Relaxed structures: Pnma SrSnO3(010) on I4/mmm Ba2ZrO4(001)

1 cell of SrSnO3(010) on 2 of Ba2ZrO4(001), with [100] along [1-10]; the film is strained by +3.4% and +3.4% in the plane and −2.0% along its normal. The learned potential PET-MAD placed the film on the substrate, for up to three pairs of terminations. DFT then relaxed up to 6 Å on each side of the interface, with the rest of the substrate held and the rest of the film rigid, and the same atoms of each slab alone.

The interface (12 Ba, 54 O, 10 Sn, 10 Sr and 6 Zr atoms), relaxed in r2SCAN+rVV10:
92
Lattice="4.1816 4.1816 0 -4.1816 4.1816 0 0 0 51.2" pbc="T T F"
O -0.012 4.186 6.893
O 4.17 4.186 6.893
Ba -2.087 2.093 7.011
Ba -2.087 6.275 7.011
Zr -0.003 0.002 8.957
O -0.007 2.093 8.963
O -2.095 4.179 8.96
Zr -0.003 4.184 8.957
O 2.086 4.179 8.96
O -0.007 6.275 8.963
Ba 2.088 2.091 10.966
Ba 2.088 6.273 10.966
O -0.005 0.008 11.107
O -0.005 4.19 11.107
O -2.091 2.091 13.57
O 2.091 2.091 13.57
Ba 0 0 13.707
Ba 0 4.182 13.707
Zr -2.091 2.091 15.689
O 0 2.091 15.689
Zr 2.091 2.091 15.689
O -2.091 4.182 15.689
O 2.091 4.182 15.689
O 0 6.272 15.689
Ba 0 0 17.671
Ba 0 4.182 17.671
O -2.091 2.091 17.808
O 2.091 2.091 17.808
O -0.057 4.244 20.288
O 0.058 8.299 20.288
Ba -2.105 2.104 20.436
Ba -2.073 6.258 20.436
O 0.012 2.09 22.304
O 2.092 4.191 22.31
Zr -0.004 0.005 22.369
Zr 0.007 4.176 22.369
O -2.09 4.171 22.463
O -0.008 6.271 22.468
O -0.121 0.121 24.491
Ba -2.09 2.096 24.506
O 0.117 4.053 24.491
Ba -2.083 6.272 24.506
O 0.055 6.268 26.341
O -2.093 4.235 26.351
Sn -0.016 4.177 26.521
Sn -0.003 8.345 26.521
O -0.064 2.087 26.741
O 2.088 4.115 26.735
Sr 2.011 2.012 28.486
O -3.845 3.95 28.502
O -0.216 4.53 28.502
Sr 2.011 6.189 28.485
O -0.209 2.098 30.173
O 2.098 3.97 30.185
Sn 0.003 0.012 30.47
Sn 0.013 4.184 30.47
O -2.086 4.402 30.744
O 0.221 6.276 30.755
Sr -1.99 2.223 32.441
O 0.231 3.799 32.44
O 3.817 4.433 32.44
Sr -1.962 6.364 32.441
O -2.089 4.415 34.139
O 0.236 6.272 34.129
Sn 0.002 0.002 34.42
Sn 0.003 4.183 34.421
O -0.226 2.094 34.715
O 2.095 3.949 34.702
Sr 1.963 1.998 36.402
O -3.812 3.933 36.4
O -0.225 4.567 36.4
Sr 1.993 6.143 36.401
O -0.223 2.094 38.087
O 2.094 3.95 38.1
Sn -4.179 4.183 38.38
Sn 0.003 4.183 38.38
O -2.09 4.414 38.662
O 0.233 6.272 38.674
Sr -1.981 2.233 40.317
Sr -1.95 6.382 40.315
O 0.229 3.781 40.358
O 3.792 4.421 40.358
O -2.096 4.45 42.024
O 0.269 6.267 42.02
Sn -0.005 4.156 42.342
Sn 4.156 4.176 42.344
O -0.298 2.086 42.601
O 2.085 3.881 42.591
Sr -2.164 6.008 44.073
Sr 1.826 6.194 44.076
O -3.816 4.009 44.306
O -0.169 4.552 44.304

The strained slab of Pnma SrSnO3(010) alone (30 O, 10 Sn and 10 Sr atoms), relaxed in r2SCAN+rVV10:
50
Lattice="4.1816 4.1816 0 -4.1816 4.1816 0 0 0 32" pbc="T T F"
O 0.038 6.261 7.043
O -2.099 4.214 7.068
Sn -0.041 4.192 7.202
Sn 0.01 8.318 7.202
O -0.041 2.083 7.392
O 2.085 4.137 7.388
Sr -2.144 6.213 9.064
Sr 2.029 6.216 9.059
O -3.881 3.946 9.157
O -0.21 4.505 9.155
O -0.221 2.099 10.819
O 2.099 3.957 10.836
Sn 0.001 0.021 11.129
Sn 0.022 4.183 11.129
O -2.087 4.403 11.389
O 0.22 6.276 11.405
Sr -1.99 2.225 13.097
O 0.231 3.801 13.096
O 3.817 4.435 13.096
Sr -1.962 6.366 13.097
O -2.089 4.417 14.795
O 0.236 6.274 14.784
Sn 0.002 0.004 15.076
Sn 0.003 4.185 15.076
O -0.226 2.096 15.371
O 2.095 3.951 15.357
Sr 1.964 2 17.058
O -3.812 3.936 17.056
O -0.224 4.57 17.056
Sr 1.994 6.145 17.057
O -0.223 2.096 18.743
O 2.095 3.952 18.756
Sn 0.003 0.003 19.036
Sn 0.003 4.185 19.036
O -2.089 4.416 19.317
O 0.233 6.274 19.329
Sr -1.98 2.235 20.973
O 0.229 3.784 21.013
O 3.793 4.423 21.013
Sr -1.95 6.384 20.971
O -2.095 4.452 22.679
O 0.27 6.269 22.676
Sn -0.004 4.158 22.997
Sn 4.157 4.178 22.999
O 2.085 3.884 23.247
O -0.298 2.088 23.256
Sr -2.164 6.01 24.728
Sr 1.827 6.196 24.732
O -3.816 4.011 24.961
O -0.168 4.554 24.96

The interface (12 Ba, 54 O, 10 Sn, 10 Sr and 6 Zr atoms), relaxed in r2SCAN+rVV10:
92
Lattice="4.1816 4.1816 0 -4.1816 4.1816 0 0 0 51.2" pbc="T T F"
O -0.012 4.186 6.674
O 4.17 4.186 6.674
Ba -2.087 2.093 6.792
Ba -2.087 6.275 6.792
Zr -0.003 0.002 8.739
O -0.007 2.093 8.744
O -2.095 4.179 8.742
Zr -0.003 4.184 8.739
O 2.086 4.179 8.742
O -0.007 6.275 8.744
Ba 2.088 2.091 10.747
Ba 2.088 6.273 10.747
O -0.005 0.008 10.889
O -0.005 4.19 10.889
O -2.091 2.091 13.352
O 2.091 2.091 13.352
Ba 0 0 13.488
Ba 0 4.182 13.488
Zr -2.091 2.091 15.47
O 0 2.091 15.47
Zr 2.091 2.091 15.47
O -2.091 4.182 15.47
O 2.091 4.182 15.47
O 0 6.272 15.47
Ba 0 0 17.453
Ba 0 4.182 17.453
O -2.091 2.091 17.589
O 2.091 2.091 17.589
O -4.138 4.152 20.07
O -0.036 4.216 20.07
Ba -2.099 2.102 20.201
Ba -2.081 6.26 20.201
O -0.002 2.091 22.134
O 2.093 4.178 22.127
Zr -0.002 0.003 22.186
O -2.089 4.178 22.222
Zr 0.005 4.178 22.186
O -0.002 6.272 22.216
Ba 2.083 2.099 24.13
Ba 2.099 6.26 24.13
O -0.061 0.071 24.311
O 0.079 4.126 24.311
O -2.211 2.467 26.615
O -1.725 6.139 26.614
Sr -0.1 4.208 26.802
Sr 0.033 8.268 26.803
O 0.063 1.97 28.331
O 1.972 4.244 28.319
Sn -2.022 2.143 28.591
Sn 2.144 2.159 28.59
O -1.861 4.241 28.896
O 0.061 6.503 28.888
O 1.772 2.397 30.572
Sr -3.992 4.334 30.588
Sr 0.153 4.372 30.587
O 2.386 5.941 30.572
O -1.798 4.239 32.25
O 0.059 6.563 32.261
Sn -2.031 2.15 32.542
Sn 2.15 2.15 32.542
O 0.061 1.916 32.823
O 1.922 4.242 32.837
O -2.258 2.534 34.522
Sr -0.04 4.109 34.523
Sr 4.111 4.146 34.524
O -1.664 6.082 34.522
O 0.061 1.917 36.221
O 1.925 4.242 36.209
Sn -2.031 2.15 36.502
Sn -2.031 6.331 36.502
O -1.801 4.239 36.795
O 0.059 6.563 36.783
O 1.783 2.4 38.482
Sr -3.996 4.33 38.482
Sr 0.158 4.372 38.483
O 2.379 5.947 38.482
O -1.798 4.239 40.17
O 0.059 6.563 40.181
Sn -2.015 2.146 40.451
Sn 2.148 2.163 40.451
O 0.063 1.895 40.737
O 1.901 4.243 40.756
O -2.241 2.473 42.421
O -1.729 6.098 42.422
Sr -0.015 4.179 42.531
Sr 0.002 8.35 42.525
O 0.052 2.103 44.199
O 2.113 4.231 44.198
Sn -2.075 2.153 44.382
Sn -2.029 6.284 44.384
O -1.995 4.225 44.538
O 0.046 6.358 44.515

The strained slab of Pnma SrSnO3(010) alone (30 O, 10 Sn and 10 Sr atoms), relaxed in r2SCAN+rVV10:
50
Lattice="4.1816 4.1816 0 -4.1816 4.1816 0 0 0 32" pbc="T T F"
O -2.199 2.536 7.043
O -1.65 6.164 7.043
Sr -0.211 4.167 7.273
Sr -0.015 8.155 7.274
O 1.849 4.238 8.747
O 0.054 1.85 8.752
Sn -2.038 2.124 9.001
Sn 2.123 2.146 9
O -1.773 4.238 9.329
O 0.054 6.593 9.328
O 1.76 2.389 10.991
Sr -3.98 4.35 11.027
Sr 0.167 4.386 11.025
O 2.379 5.936 10.992
O -1.796 4.243 12.672
O 0.06 6.567 12.683
Sn -2.029 2.153 12.965
Sn 2.151 2.154 12.964
O 0.063 1.919 13.245
O 1.923 4.246 13.259
O -2.257 2.538 14.944
Sr -0.039 4.113 14.945
Sr 4.112 4.15 14.946
O -1.663 6.085 14.944
O 0.062 1.921 16.644
O 1.926 4.246 16.631
Sn -2.029 2.154 16.924
Sn 2.152 2.153 16.924
O -1.8 4.243 17.218
O 0.06 6.566 17.206
O 1.785 2.404 18.904
Sr -3.995 4.334 18.905
Sr 0.159 4.375 18.905
O 2.38 5.951 18.904
O -1.796 4.243 20.592
O 0.06 6.567 20.603
Sn -2.014 2.15 20.873
Sn 2.149 2.166 20.873
O 0.064 1.899 21.159
O 1.902 4.247 21.178
O -2.24 2.476 22.843
O -1.728 6.101 22.844
Sr 0.003 8.354 22.948
Sr -0.013 4.183 22.953
O 0.053 2.107 24.622
O 2.114 4.235 24.62
Sn -2.073 2.157 24.805
Sn -2.027 6.288 24.806
O 0.048 6.362 24.937
O -1.994 4.228 24.96
